Relaxed surfaces of Gd3GaO6 (Cmc21)

Miller indices refer to the conventional cell with roughly a = 9.0 Å, b = 11.3 Å, c = 5.5 Å. A slab's termination, or an adsorbate's site, needn't be the most stable one. Unless it was free, the lattice is the bulk crystal's, which may come from another functional.

A (110) slab with CO added as an adsorbate (1 C, 8 Ga, 24 Gd and 49 O atoms), relaxed in r2SCAN with the first 24 atoms held:
82
Lattice="5.4772 7.2038 0 -5.4772 7.2038 0 0 0 28.8586" pbc="T T F"
O 1.594 2.901 6.681
O 1.594 10.105 6.68
O -4.015 6.047 6.914
O 1.463 6.047 6.914
Gd -3.136 8.028 6.909
Gd 2.341 8.028 6.908
Ga -3.205 4.468 7.416
Ga 2.273 4.468 7.416
O -1.413 4.599 7.759
O -1.412 11.803 7.756
O -1.475 8.026 8.241
O 4.003 8.027 8.241
Gd -0.195 2.779 8.341
Gd -0.196 9.982 8.341
O -4.25 8.2 8.74
O 1.228 8.2 8.74
Gd -0.016 6.247 8.864
Gd -0.016 13.452 8.863
O 1.333 4.296 9.103
O 1.332 11.499 9.103
O -1.365 2.911 10.295
O -1.365 10.115 10.294
Gd -2.729 8.097 10.424
Gd 2.748 8.097 10.424
O -1.484 6.194 10.648
O 3.993 6.191 10.649
O -4.229 6.428 10.904
O 1.25 6.435 10.898
Gd -2.969 4.555 11.043
Gd 2.503 4.556 11.043
O 1.412 2.507 11.66
O 1.415 9.707 11.657
Ga -0.407 2.674 11.879
Ga -0.401 9.889 11.873
O -1.362 8.4 12.47
O 4.111 8.392 12.486
Gd -0.221 6.402 12.551
Gd -0.226 13.576 12.557
O -1.143 4.048 12.909
O -1.148 11.247 12.909
O 1.595 4.774 13.437
O 1.596 11.958 13.441
Gd -2.948 9.628 13.796
Gd 2.502 9.626 13.812
O -4.097 7.614 13.867
O 1.375 7.618 13.894
Ga -3.141 6.127 14.463
Ga 2.333 6.13 14.483
O -1.327 6.319 14.71
O 4.151 6.27 14.737
Gd -0.234 4.258 15.285
O -1.495 2.39 15.449
Gd -0.226 11.452 15.398
O -1.493 9.586 15.474
O 1.253 2.628 15.684
O 1.25 9.812 15.736
Gd 0.005 0.722 15.909
O -4.102 5.889 16.042
Gd 0.02 7.909 15.979
O 1.396 5.891 16.073
O -1.389 4.521 17.221
O -1.333 11.603 17.444
Gd -2.795 9.756 17.461
Gd 2.721 9.766 17.517
O 3.985 7.835 17.6
O -1.462 7.861 17.682
Gd -2.899 6.063 17.956
Gd 2.605 6.052 18.016
O -4.217 7.988 18.001
O 1.28 7.953 18.158
O 1.348 4.229 18.567
O 1.381 11.513 18.591
Ga -0.44 4.312 18.885
Ga -0.359 11.711 19.116
Gd -0.325 0.858 19.438
O -1.282 2.771 19.403
Gd -0.353 7.782 19.563
O -1.138 5.819 19.68
O 4.326 6.076 19.706
O -1.988 9.532 19.819
C -0.954 10.189 20.266
O -0.206 9.614 21.104

A (110) slab with CO added as an adsorbate (1 C, 8 Ga, 24 Gd and 49 O atoms), relaxed in r2SCAN with the first 24 atoms held:
82
Lattice="5.4772 7.2038 0 -5.4772 7.2038 0 0 0 28.8586" pbc="T T F"
O 1.594 2.901 6.681
O 1.594 10.105 6.68
O -4.015 6.047 6.914
O 1.463 6.047 6.914
Gd -3.136 8.028 6.909
Gd 2.341 8.028 6.908
Ga -3.205 4.468 7.416
Ga 2.273 4.468 7.416
O -1.413 4.599 7.759
O -1.412 11.803 7.756
O -1.475 8.026 8.241
O 4.003 8.027 8.241
Gd -0.195 2.779 8.341
Gd -0.196 9.982 8.341
O -4.25 8.2 8.74
O 1.228 8.2 8.74
Gd -0.016 6.247 8.864
Gd -0.016 13.452 8.863
O 1.333 4.296 9.103
O 1.332 11.499 9.103
O -1.365 2.911 10.295
O -1.365 10.115 10.294
Gd -2.729 8.097 10.424
Gd 2.748 8.097 10.424
O -1.485 6.191 10.647
O 3.992 6.191 10.647
O -4.227 6.431 10.9
O 1.251 6.431 10.899
Gd -2.972 4.554 11.044
Gd 2.506 4.554 11.044
O 1.413 2.503 11.66
O 1.413 9.705 11.66
Ga -0.404 2.678 11.876
Ga -0.404 9.882 11.875
O -1.364 8.396 12.473
O 4.112 8.395 12.474
Gd -0.224 6.391 12.551
Gd -0.225 13.593 12.552
O -1.142 4.043 12.912
O -1.144 11.245 12.912
O 1.597 11.963 13.444
O 1.594 4.76 13.45
Gd -2.963 9.619 13.807
Gd 2.513 9.617 13.808
O -4.102 7.61 13.886
O 1.375 7.608 13.891
Ga -3.142 6.124 14.481
Ga 2.335 6.121 14.49
O -1.325 6.303 14.698
O 4.153 6.297 14.701
Gd -0.234 4.25 15.307
Gd -0.232 11.452 15.318
O -1.487 2.377 15.458
O -1.488 9.576 15.461
O 1.254 2.617 15.71
O 1.253 9.812 15.712
Gd 0.008 0.706 15.939
Gd 0.012 7.907 15.937
O -4.1 5.883 16.062
O 1.379 5.887 16.074
O -1.405 4.515 17.252
O -1.406 11.709 17.263
Gd -2.757 9.76 17.486
Gd 2.726 9.756 17.495
O -1.515 7.812 17.622
O 3.961 7.813 17.619
Gd -2.94 6.025 18.013
Gd 2.557 6.036 18.025
O -4.22 7.979 18.079
O 1.259 7.983 18.119
O 1.332 4.206 18.637
O 1.325 11.405 18.607
Ga -0.469 4.346 18.935
Ga -0.466 11.54 18.95
O -1.276 2.765 19.441
Gd -0.402 7.982 19.45
Gd -0.365 0.792 19.463
O -1.29 9.965 19.462
O -1.149 5.907 19.678
O 4.349 5.913 19.679
C 1.396 2.442 21.134
O 1.777 3.24 21.829

A (110) slab (8 Ga, 24 Gd and 48 O atoms), relaxed in r2SCAN with the first 24 atoms held:
80
Lattice="5.4772 7.2038 0 -5.4772 7.2038 0 0 0 28.8586" pbc="T T F"
O 1.594 2.901 6.681
O 1.594 10.105 6.68
O -4.015 6.047 6.914
O 1.463 6.047 6.914
Gd -3.136 8.028 6.909
Gd 2.341 8.028 6.908
Ga -3.205 4.468 7.416
Ga 2.273 4.468 7.416
O -1.413 4.599 7.759
O -1.412 11.803 7.756
O -1.475 8.026 8.241
O 4.003 8.027 8.241
Gd -0.195 2.779 8.341
Gd -0.196 9.982 8.341
O -4.25 8.2 8.74
O 1.228 8.2 8.74
Gd -0.016 6.247 8.864
Gd -0.016 13.452 8.863
O 1.333 4.296 9.103
O 1.332 11.499 9.103
O -1.365 2.911 10.295
O -1.365 10.115 10.294
Gd -2.729 8.097 10.424
Gd 2.748 8.097 10.424
O -1.485 6.191 10.647
O 3.992 6.191 10.647
O -4.226 6.431 10.9
O 1.251 6.431 10.9
Gd -2.972 4.554 11.043
Gd 2.505 4.554 11.043
O 1.413 2.503 11.66
O 1.413 9.707 11.66
Ga -0.404 2.678 11.876
Ga -0.404 9.882 11.875
O -1.365 8.396 12.474
O 4.113 8.395 12.475
Gd -0.225 6.39 12.551
Gd -0.225 13.594 12.551
O -1.143 4.042 12.913
O -1.143 11.245 12.913
O 1.596 4.76 13.449
O 1.595 11.964 13.448
Gd -2.963 9.619 13.807
Gd 2.514 9.619 13.807
O -4.103 7.61 13.887
O 1.374 7.61 13.887
Ga -3.142 6.124 14.484
Ga 2.335 6.124 14.484
O -1.325 6.301 14.699
O 4.153 6.3 14.699
Gd -0.233 4.249 15.314
Gd -0.233 11.453 15.314
O -1.488 2.375 15.46
O -1.488 9.577 15.46
O 1.253 2.611 15.711
O 1.253 9.815 15.712
Gd 0.009 0.706 15.934
Gd 0.009 7.909 15.934
O -4.101 5.891 16.066
O 1.376 5.892 16.066
O -1.409 4.508 17.257
O -1.409 11.713 17.256
Gd -2.756 9.761 17.493
Gd 2.721 9.76 17.494
O -1.515 7.806 17.618
O 3.961 7.806 17.617
Gd -2.936 6.024 18.018
Gd 2.541 6.025 18.018
O -4.216 7.982 18.117
O 1.261 7.982 18.118
O 1.325 4.205 18.603
O 1.324 11.408 18.605
Ga -0.468 4.336 18.941
Ga -0.468 11.538 18.942
Gd -0.401 0.775 19.448
O -1.277 2.756 19.445
Gd -0.401 7.979 19.448
O -1.28 9.96 19.445
O -1.148 5.902 19.678
O 4.333 5.902 19.678
